Relaxed point defects in Li3PaS4 (P2/c)

Each is one defect in a periodic cell, named by the atoms that it adds and removes. Nearby atoms may have rearranged, and its site needn't be the most stable one. Unless it was free, the lattice is the bulk crystal's, which may come from another functional.

O in place of one S atom (Li18OPa6S23), relaxed in r2SCAN:
48
Lattice="-6.4967 7.6234 -0.0119 2.2986 7.6234 -6.2664 -4.1981 -7.6234 -6.2784" pbc="T T T"
Li -2.552 0.565 -11.082
Pa -5.693 2.693 -10.983
Li -5.752 6.795 -10.973
S -4.564 0.961 -9.486
S -7.858 2.944 -9.429
O -0.756 3.308 -9.417
S -4.726 4.647 -9.385
S -7.946 6.684 -9.352
S -4.668 8.593 -9.428
Pa -0.363 4.816 -7.971
Li -3.601 6.856 -7.858
Li -3.636 -4.898 -7.825
Li -3.616 -0.763 -7.843
Li -6.957 0.904 -7.806
Pa -6.892 4.905 -7.838
Li -3.588 10.338 -7.845
Li -3.841 2.659 -7.674
Li -6.761 8.401 -7.746
S -5.82 -0.902 -6.363
S -2.518 4.582 -6.367
S 0.677 6.584 -6.386
S -2.548 -2.921 -6.277
S -5.758 6.624 -6.323
S -5.871 10.515 -6.313
S -2.5 12.283 -6.276
S -5.843 -4.608 -6.249
S -2.612 0.931 -6.235
S -9.197 0.993 -6.153
S -5.958 2.931 -6.246
S -2.574 8.569 -6.228
Li -4.844 -2.578 -4.811
Li -1.495 6.718 -4.751
Li -1.53 -0.877 -4.706
Li -4.812 0.773 -4.689
Pa -1.514 2.689 -4.735
Li -4.78 4.874 -4.699
Li -4.766 8.376 -4.726
Li -4.78 12.485 -4.749
Pa -8.106 2.767 -4.613
S -0.436 0.956 -3.194
S -3.648 2.954 -3.155
S -6.921 4.727 -3.159
S -0.535 4.677 -3.165
S -3.781 -0.984 -3.141
S -3.744 6.694 -3.095
Li -2.684 0.802 -1.62
Pa -2.673 4.94 -1.593
Li -5.947 6.863 -1.58

O in place of one S atom (Li18OPa6S23, charge +2), loosely relaxed in r2SCAN:
48
Lattice="-6.4967 7.6234 -0.0119 2.2986 7.6234 -6.2664 -4.1981 -7.6234 -6.2784" pbc="T T T"
Li -2.513 0.85 -11.697
Pa -5.861 2.813 -11.084
Li -5.682 6.796 -11.097
O -1.046 3.673 -9.586
S -7.906 2.989 -9.456
S -1.79 1.064 -9.418
S -8.065 6.616 -9.417
S -4.742 8.538 -9.438
S -4.726 4.383 -9.299
Pa -0.471 4.913 -7.98
Li -3.627 -4.904 -7.93
Li -3.654 6.853 -7.862
Li -3.713 10.379 -7.944
Pa -6.894 4.807 -7.724
Li -6.608 8.496 -7.652
Li -7.139 0.859 -7.59
Li -3.571 -1.009 -7.458
Li -3.79 2.737 -7.407
S -9.155 0.939 -6.351
S -2.612 -2.991 -6.299
S -5.821 -0.927 -6.343
S -2.612 4.598 -6.339
S -5.817 6.594 -6.293
S 0.518 6.652 -6.324
S -5.963 10.547 -6.349
S -2.549 12.35 -6.275
S -5.955 -4.654 -6.217
S -6.079 2.861 -6.18
S -2.662 8.6 -6.184
S -2.739 0.912 -6.118
Li -1.739 6.42 -4.916
Li -4.995 12.5 -4.86
Pa -1.57 2.686 -4.722
Li -4.848 8.385 -4.672
Li -4.671 -2.736 -4.577
Li -1.604 -0.862 -4.633
Li -4.897 0.838 -4.643
Li -4.883 4.831 -4.622
Pa -8.385 2.646 -4.532
S -0.479 0.953 -3.191
S -0.555 4.705 -3.181
S -3.871 -0.854 -3.089
S -3.694 3.009 -3.119
S -7.032 4.654 -3.143
S -3.662 6.766 -3.13
Li -6.02 6.819 -1.663
Li -2.763 0.877 -1.633
Pa -2.66 4.974 -1.621

O in place of one S atom (Li18OPa6S23, charge +4), loosely relaxed in r2SCAN:
48
Lattice="-6.4967 7.6234 -0.0119 2.2986 7.6234 -6.2664 -4.1981 -7.6234 -6.2784" pbc="T T T"
Li -2.562 0.725 -11.5
Li -5.624 6.853 -11.155
Pa -5.938 2.852 -11.116
O -0.83 3.471 -9.561
S -7.993 3.155 -9.501
S -4.704 8.541 -9.472
S -4.79 4.515 -9.388
S -1.927 -0.725 -9.18
S -2.001 1.084 -8.17
Pa -0.418 4.878 -8.03
Li -3.601 10.382 -7.995
Li -3.557 6.834 -7.949
Li -3.678 -4.919 -7.836
Pa -6.909 4.888 -7.791
Li -3.824 -1.362 -7.654
Li -7.238 0.808 -7.57
Li -6.124 8.555 -7.6
Li -3.924 2.861 -7.521
S -5.869 -0.954 -6.382
S -2.564 4.524 -6.395
S 0.504 6.634 -6.362
S -2.568 -2.943 -6.294
S -2.738 0.733 -6.256
S -6.037 2.869 -6.318
S -5.783 6.588 -6.301
S -5.903 10.577 -6.319
S -2.615 12.381 -6.318
S -6.012 -4.668 -6.212
S -9.227 0.981 -6.176
S -2.686 8.61 -6.212
Li -1.755 6.45 -4.973
Li -5.029 12.465 -4.945
Li -4.803 -2.687 -4.731
Li -5.038 0.718 -4.666
Pa -1.49 2.723 -4.717
Li -4.797 4.869 -4.681
Li -4.828 8.375 -4.668
Li -1.425 -0.985 -4.648
Pa -8.154 2.776 -4.621
S -3.78 -0.909 -3.222
S -0.461 0.977 -3.211
S -3.66 2.962 -3.223
S -6.931 4.717 -3.164
S -0.585 4.707 -3.181
S -3.675 6.789 -3.132
Li -2.754 0.851 -1.659
Pa -2.744 4.947 -1.642
Li -6.02 6.848 -1.627

O in place of one S atom (Li18OPa6S23, charge +3, atomic moments summing to 0.7 μB), loosely relaxed in r2SCAN:
48
Lattice="-6.4967 7.6234 -0.0119 2.2986 7.6234 -6.2664 -4.1981 -7.6234 -6.2784" pbc="T T T"
Li -2.615 0.904 -11.677
Pa -5.882 2.827 -11.084
Li -5.62 6.826 -11.107
O -0.978 3.617 -9.575
S -8.123 6.469 -9.51
S -7.904 3.002 -9.429
S -4.739 8.556 -9.409
S -1.863 0.832 -9.289
S -4.7 4.371 -9.293
Pa -0.47 4.939 -7.991
Li -3.654 -4.879 -7.908
Li -3.622 6.881 -7.87
Li -3.683 10.396 -7.931
Pa -6.836 4.772 -7.716
Li -7.183 0.837 -7.561
Li -6.522 8.532 -7.612
Li -3.653 -1.066 -7.485
Li -3.844 2.822 -7.386
S -5.943 10.59 -6.35
S -2.561 -2.967 -6.294
S -5.829 -0.92 -6.338
S -2.664 0.946 -6.338
S -2.601 4.637 -6.337
S -5.799 6.594 -6.304
S 0.507 6.684 -6.343
S -2.563 12.372 -6.272
S -5.969 -4.641 -6.216
S -9.199 0.973 -6.215
S -6.032 2.826 -6.159
S -2.669 8.613 -6.188
Li -1.737 6.458 -4.908
Li -5.048 12.498 -4.911
Pa -1.561 2.712 -4.752
Li -1.552 -0.884 -4.688
Li -4.946 0.816 -4.659
Li -4.844 8.397 -4.67
Li -4.649 -2.785 -4.582
Li -4.835 4.893 -4.596
Pa -8.265 2.727 -4.527
S -3.833 -0.852 -3.165
S -0.487 0.981 -3.226
S -3.683 3.012 -3.155
S -0.572 4.712 -3.184
S -7.002 4.703 -3.136
S -3.688 6.793 -3.101
Li -2.762 0.893 -1.678
Li -6.023 6.853 -1.654
Pa -2.679 4.982 -1.62
